Relaxed structures: RbSrCl3

Films of RbSrCl3 were cut with (001) or (100) faces. Each has the bulk's composition, and bare surfaces. The in-plane lattice was held at the bulk's, and all atoms relaxed.

RbSrCl3 (Pnma), relaxed in PBEsol:
{"group": "Pnma", "cell": {"a": 7.917, "b": 10.851, "c": 7.576}, "sites": [["Cl", "4c", 0.0384, 0.75, 0.1079], ["Cl", "8d", 0.2043, 0.5571, 0.7006], ["Rb", "4c", 0.0656, 0.25, 0.4769], ["Sr", "4a", 0, 0, 0]]}

RbSrCl3 (Pnma), relaxed in HSE06:
{"group": "Pnma", "cell": {"a": 8.017, "b": 11.033, "c": 7.705}, "sites": [["Cl", "4c", 0.0369, 0.75, 0.104], ["Cl", "8d", 0.205, 0.5552, 0.7018], ["Rb", "4c", 0.0623, 0.25, 0.4791], ["Sr", "4a", 0, 0, 0]]}

The (001) surface of RbSrCl3 (Pnma), 7.6 Å film, relaxed in r2SCAN:
20
Lattice="8.006 0 0 0 10.9699 0 0 0 19.8287" pbc="T T F"
Cl 2.571 0.116 6.75
Cl 2.571 5.369 6.75
Rb 4.158 8.227 7.221
Cl 7.636 8.227 7.215
Rb 4.085 2.742 8.018
Sr 0.203 5.586 8.167
Sr 0.203 10.869 8.167
Cl 7.661 2.742 8.372
Cl 5.47 5.776 9.149
Cl 5.47 10.679 9.149
Cl 1.467 5.776 10.68
Cl 1.467 10.679 10.68
Cl 3.658 2.742 11.457
Sr 4.206 5.586 11.662
Sr 4.206 10.869 11.662
Rb 0.082 2.742 11.81
Rb 0.155 8.227 12.607
Cl 3.633 8.227 12.614
Cl 6.574 0.116 13.079
Cl 6.574 5.369 13.079

The (001) surface of RbSrCl3 (Pnma), 7.6 Å film, relaxed in PBEsol:
20
Lattice="7.9174 0 0 0 10.8504 0 0 0 19.8287" pbc="T T F"
Cl 2.549 0.103 6.789
Cl 2.549 5.322 6.789
Rb 4.132 8.138 7.234
Cl 7.535 8.138 7.252
Rb 4.039 2.713 8.029
Sr 0.209 5.527 8.2
Sr 0.209 10.749 8.2
Cl 7.565 2.713 8.384
Cl 5.401 5.701 9.135
Cl 5.401 10.574 9.135
Cl 1.443 5.701 10.694
Cl 1.443 10.574 10.694
Cl 3.606 2.713 11.444
Sr 4.167 5.527 11.629
Sr 4.167 10.749 11.629
Rb 0.08 2.713 11.8
Rb 0.173 8.138 12.594
Cl 3.576 8.138 12.577
Cl 6.507 0.103 13.04
Cl 6.507 5.322 13.04

The (001) surface of RbSrCl3 (Pnma), 7.6 Å film, relaxed in HSE06:
20
Lattice="8.0168 0 0 0 11.0351 0 0 0 19.8287" pbc="T T F"
Cl 2.555 0.104 6.724
Cl 2.555 5.413 6.724
Rb 4.171 8.276 7.184
Cl 7.662 8.276 7.253
Rb 4.076 2.759 7.959
Sr 0.211 5.616 8.179
Sr 0.211 10.936 8.179
Cl 7.686 2.759 8.342
Cl 5.479 5.795 9.133
Cl 5.479 10.757 9.133
Cl 1.47 5.795 10.695
Cl 1.47 10.757 10.695
Cl 3.677 2.759 11.487
Sr 4.22 5.616 11.65
Sr 4.22 10.936 11.65
Rb 0.067 2.759 11.87
Rb 0.162 8.276 12.644
Cl 3.654 8.276 12.576
Cl 6.563 0.104 13.104
Cl 6.563 5.413 13.104

The (100) surface of RbSrCl3 (Pnma), 7.9 Å film, relaxed in r2SCAN:
20
Lattice="10.9699 0 0 0 7.6362 0 0 0 20.1942" pbc="T T F"
Cl 5.7 5.134 6.775
Cl 10.755 5.134 6.775
Rb 2.742 4.005 7.519
Cl 8.227 0.746 7.825
Cl 2.742 7.185 8.343
Sr 5.588 7.452 8.265
Sr 10.867 7.452 8.265
Rb 8.227 3.946 8.448
Cl 0.536 2.382 9.447
Cl 4.949 2.382 9.447
Cl 6.02 6.2 10.747
Cl 10.434 6.2 10.747
Rb 2.742 0.128 11.746
Cl 8.227 3.367 11.851
Sr 0.103 3.634 11.929
Sr 5.382 3.634 11.929
Cl 2.742 4.564 12.369
Rb 8.227 0.187 12.675
Cl 0.215 1.316 13.419
Cl 5.27 1.316 13.419

The (100) surface of RbSrCl3 (Pnma), 7.9 Å film, relaxed in PBEsol:
20
Lattice="10.8504 0 0 0 7.5759 0 0 0 20.1942" pbc="T T F"
Cl 5.628 5.097 6.819
Cl 10.647 5.097 6.819
Rb 2.713 4.001 7.561
Cl 8.138 0.737 7.831
Sr 5.531 7.383 8.306
Sr 10.745 7.383 8.306
Rb 8.138 3.89 8.421
Cl 2.713 7.131 8.389
Cl 0.528 2.368 9.428
Cl 4.897 2.368 9.428
Cl 5.954 6.156 10.766
Cl 10.322 6.156 10.766
Rb 2.713 0.102 11.774
Cl 8.138 3.344 11.805
Sr 0.106 3.595 11.888
Sr 5.32 3.595 11.888
Cl 2.713 4.525 12.364
Rb 8.138 0.213 12.633
Cl 0.203 1.309 13.375
Cl 5.222 1.309 13.375
